Relaxed crystal structures

Ba8Cr7SbF40 (P1), relaxed in r2SCANh:
{"group": "P1", "cell": {"a": 7.57, "b": 14.994, "c": 7.551, "alpha": 102.77, "beta": 82.02, "gamma": 76.92}, "sites": [["Ba", "1a", 0.9555, 0.1583, 0.8853], ["Ba", "1a", 0.3994, 0.6684, 0.7814], ["Ba", "1a", 0.7773, 0.8546, 0.8918], ["Ba", "1a", 0.8856, 0.3493, 0.4665], ["Ba", "1a", 0.4586, 0.1664, 0.3884], ["Ba", "1a", 0.8822, 0.6756, 0.2916], ["Ba", "1a", 0.2756, 0.8511, 0.392], ["Ba", "1a", 0.3801, 0.3519, 0.9682], ["Sb", "1a", 0.8249, 0.4262, 0.0244], ["Cr", "1a", 0.2823, 0.9251, 0.8756], ["Cr", "1a", 0.8865, 0.6048, 0.7876], ["Cr", "1a", 0.0494, 0.0933, 0.3141], ["Cr", "1a", 0.3101, 0.4277, 0.5553], ["Cr", "1a", 0.7773, 0.9272, 0.3771], ["Cr", "1a", 0.3586, 0.5963, 0.29], ["Cr", "1a", 0.5414, 0.0936, 0.8114], ["F", "1a", 0.5694, 0.0102, 0.5676], ["F", "1a", 0.9856, 0.5498, 0.9648], ["F", "1a", 0.4407, 1.0088, 0.9337], ["F", "1a", 0.0716, 0.5149, 0.5841], ["F", "1a", 0.349, 0.4925, 0.7825], ["F", "1a", 0.6905, 0.9961, 0.2121], ["F", "1a", 0.7329, 0.522, 0.7284], ["F", "1a", 0.2809, 0.0235, 0.3351], ["F", "1a", 0.6447, 0.1715, 0.6915], ["F", "1a", 0.6953, 0.6878, 0.9818], ["F", "1a", 0.4757, 0.842, 0.6873], ["F", "1a", 0.1932, 0.3496, 0.6708], ["F", "1a", 0.6336, 0.8432, 0.306], ["F", "1a", 0.5369, 0.3372, 0.5288], ["F", "1a", 0.036, 0.179, 0.543], ["F", "1a", 0.7754, 0.6785, 0.6368], ["F", "1a", 0.3786, 0.8506, 0.031], ["F", "1a", 0.7595, 0.3228, 0.8103], ["F", "1a", 0.8216, 0.1694, 0.2853], ["F", "1a", 0.0326, 0.6894, 0.846], ["F", "1a", 0.0767, 0.0112, 0.0673], ["F", "1a", 0.4255, 0.5142, 0.4518], ["F", "1a", 0.9404, 1.009, 0.4313], ["F", "1a", 0.5367, 0.5067, 0.0844], ["F", "1a", 0.8259, 0.4931, 0.2911], ["F", "1a", 0.1941, 0.9933, 0.7098], ["F", "1a", 0.1943, 0.5262, 0.2158], ["F", "1a", 0.7766, 0.0246, 0.83], ["F", "1a", 0.1592, 0.1744, 0.2085], ["F", "1a", 0.1768, 0.6844, 0.4811], ["F", "1a", 0.9699, 0.8434, 0.1889], ["F", "1a", 0.6975, 0.3492, 0.1586], ["F", "1a", 0.1405, 0.8422, 0.8], ["F", "1a", 0.0429, 0.3232, 0.0601], ["F", "1a", 0.5349, 0.1812, 0.0378], ["F", "1a", 0.2873, 0.6788, 0.1405], ["F", "1a", 0.8767, 0.8534, 0.5323], ["F", "1a", 0.276, 0.3524, 0.3301], ["F", "1a", 0.3112, 0.1679, 0.7891], ["F", "1a", 0.5214, 0.6688, 0.3756]]}

Ba7SrCr8F40 (P1), relaxed in r2SCAN+U:
{"group": "P1", "cell": {"a": 7.503, "b": 14.722, "c": 7.517, "alpha": 102.6, "beta": 81.79, "gamma": 77.33}, "sites": [["Sr", "1a", 0.9682, 0.1567, 0.8678], ["Ba", "1a", 0.3862, 0.659, 0.7729], ["Ba", "1a", 0.7734, 0.8434, 0.8869], ["Ba", "1a", 0.8842, 0.3398, 0.4529], ["Ba", "1a", 0.4539, 0.1584, 0.387], ["Ba", "1a", 0.8871, 0.6567, 0.2726], ["Ba", "1a", 0.2725, 0.8422, 0.387], ["Ba", "1a", 0.3849, 0.3411, 0.9545], ["Cr", "1a", 0.8089, 0.4112, 0.0421], ["Cr", "1a", 0.277, 0.9185, 0.8679], ["Cr", "1a", 0.8675, 0.5839, 0.7784], ["Cr", "1a", 0.0461, 0.0846, 0.3067], ["Cr", "1a", 0.3045, 0.4159, 0.5471], ["Cr", "1a", 0.7786, 0.9154, 0.3687], ["Cr", "1a", 0.3704, 0.5836, 0.277], ["Cr", "1a", 0.5505, 0.0865, 0.8109], ["F", "1a", 0.5748, 0.0032, 0.5629], ["F", "1a", 0.9304, 0.4989, 0.9386], ["F", "1a", 0.4469, 0.9983, 0.9288], ["F", "1a", 0.0583, 0.4994, 0.568], ["F", "1a", 0.3208, 0.4868, 0.7826], ["F", "1a", 0.6913, 0.9862, 0.2042], ["F", "1a", 0.7026, 0.5132, 0.6909], ["F", "1a", 0.2839, 0.0132, 0.3189], ["F", "1a", 0.6569, 0.1716, 0.7049], ["F", "1a", 0.6779, 0.6674, 0.975], ["F", "1a", 0.4714, 0.8344, 0.6767], ["F", "1a", 0.1928, 0.3317, 0.6523], ["F", "1a", 0.6339, 0.8293, 0.2925], ["F", "1a", 0.534, 0.3292, 0.539], ["F", "1a", 0.039, 0.1677, 0.5417], ["F", "1a", 0.7884, 0.6714, 0.6368], ["F", "1a", 0.3745, 0.8402, 0.0208], ["F", "1a", 0.7867, 0.3347, 0.8117], ["F", "1a", 0.8127, 0.1612, 0.2915], ["F", "1a", 0.0223, 0.661, 0.8768], ["F", "1a", 0.0679, 0.0054, 0.0575], ["F", "1a", 0.4303, 0.5008, 0.4411], ["F", "1a", 0.9445, 0.997, 0.4278], ["F", "1a", 0.562, 0.4965, 0.0687], ["F", "1a", 0.8286, 0.4817, 0.2771], ["F", "1a", 0.1882, 0.9922, 0.7069], ["F", "1a", 0.2043, 0.5135, 0.1903], ["F", "1a", 0.7902, 0.0214, 0.8301], ["F", "1a", 0.1485, 0.1702, 0.1981], ["F", "1a", 0.1798, 0.668, 0.4722], ["F", "1a", 0.9731, 0.831, 0.1777], ["F", "1a", 0.6969, 0.3278, 0.1483], ["F", "1a", 0.1333, 0.8323, 0.7887], ["F", "1a", 0.0365, 0.3206, 0.0259], ["F", "1a", 0.5302, 0.1724, 0.0424], ["F", "1a", 0.2933, 0.6705, 0.1343], ["F", "1a", 0.8774, 0.8393, 0.5243], ["F", "1a", 0.2816, 0.3398, 0.3159], ["F", "1a", 0.3147, 0.1597, 0.7857], ["F", "1a", 0.5254, 0.6598, 0.3769]]}

Ba8LaCr7F40 (P1), relaxed in r2SCAN+U:
{"group": "P1", "cell": {"a": 7.577, "b": 15.095, "c": 7.56, "alpha": 102.28, "beta": 81.51, "gamma": 77.07}, "sites": [["Ba", "1a", 0.9555, 0.1583, 0.8853], ["Ba", "1a", 0.3907, 0.669, 0.7851], ["Ba", "1a", 0.7673, 0.8572, 0.9032], ["Ba", "1a", 0.8712, 0.3417, 0.43], ["Ba", "1a", 0.449, 0.1606, 0.393], ["Ba", "1a", 0.8793, 0.6724, 0.3048], ["Ba", "1a", 0.2726, 0.847, 0.3953], ["Ba", "1a", 0.403, 0.3464, 0.9744], ["La", "1a", 0.8527, 0.4279, -0.0109], ["Cr", "1a", 0.2766, 0.9227, 0.8764], ["Cr", "1a", 0.8836, 0.609, 0.7925], ["Cr", "1a", 0.0463, 0.0872, 0.3133], ["Cr", "1a", 0.2934, 0.4297, 0.5683], ["Cr", "1a", 0.7762, 0.9236, 0.3826], ["Cr", "1a", 0.3585, 0.5909, 0.2895], ["Cr", "1a", 0.5388, 0.0905, 0.8152], ["F", "1a", 0.5683, 0.0073, 0.5718], ["F", "1a", 0.9882, 0.552, 0.9675], ["F", "1a", 0.4361, 1.0051, 0.9373], ["F", "1a", 0.0725, 0.5274, 0.5869], ["F", "1a", 0.3479, 0.4959, 0.7852], ["F", "1a", 0.6887, 0.9934, 0.2188], ["F", "1a", 0.7514, 0.5142, 0.7455], ["F", "1a", 0.2802, 0.0164, 0.3283], ["F", "1a", 0.6486, 0.1694, 0.7026], ["F", "1a", 0.6894, 0.6838, 0.9912], ["F", "1a", 0.4719, 0.8409, 0.6875], ["F", "1a", 0.1465, 0.371, 0.714], ["F", "1a", 0.6322, 0.8399, 0.3091], ["F", "1a", 0.5067, 0.3317, 0.5494], ["F", "1a", 0.0455, 0.1734, 0.5362], ["F", "1a", 0.7583, 0.6796, 0.6483], ["F", "1a", 0.3741, 0.8462, 0.0302], ["F", "1a", 0.7718, 0.3229, 0.7716], ["F", "1a", 0.8141, 0.1632, 0.2939], ["F", "1a", 0.0216, 0.6955, 0.8545], ["F", "1a", 0.0668, 0.0058, 0.0679], ["F", "1a", 0.4306, 0.5029, 0.4428], ["F", "1a", 0.9399, 1.0041, 0.4397], ["F", "1a", 0.5353, 0.507, 0.0811], ["F", "1a", 0.8303, 0.4958, 0.2989], ["F", "1a", 0.1909, 0.9914, 0.7107], ["F", "1a", 0.1949, 0.5211, 0.212], ["F", "1a", 0.7734, 0.0232, 0.8389], ["F", "1a", 0.1531, 0.1665, 0.1982], ["F", "1a", 0.1757, 0.6777, 0.4856], ["F", "1a", 0.9698, 0.8409, 0.194], ["F", "1a", 0.7067, 0.3258, 0.1343], ["F", "1a", 0.136, 0.8398, 0.7975], ["F", "1a", 0.0735, 0.3148, 0.0513], ["F", "1a", 0.5205, 0.1762, 0.0452], ["F", "1a", 0.2822, 0.6766, 0.1459], ["F", "1a", 0.8732, 0.849, 0.5387], ["F", "1a", 0.2505, 0.3507, 0.3541], ["F", "1a", 0.314, 0.163, 0.7775], ["F", "1a", 0.5173, 0.6651, 0.3813]]}
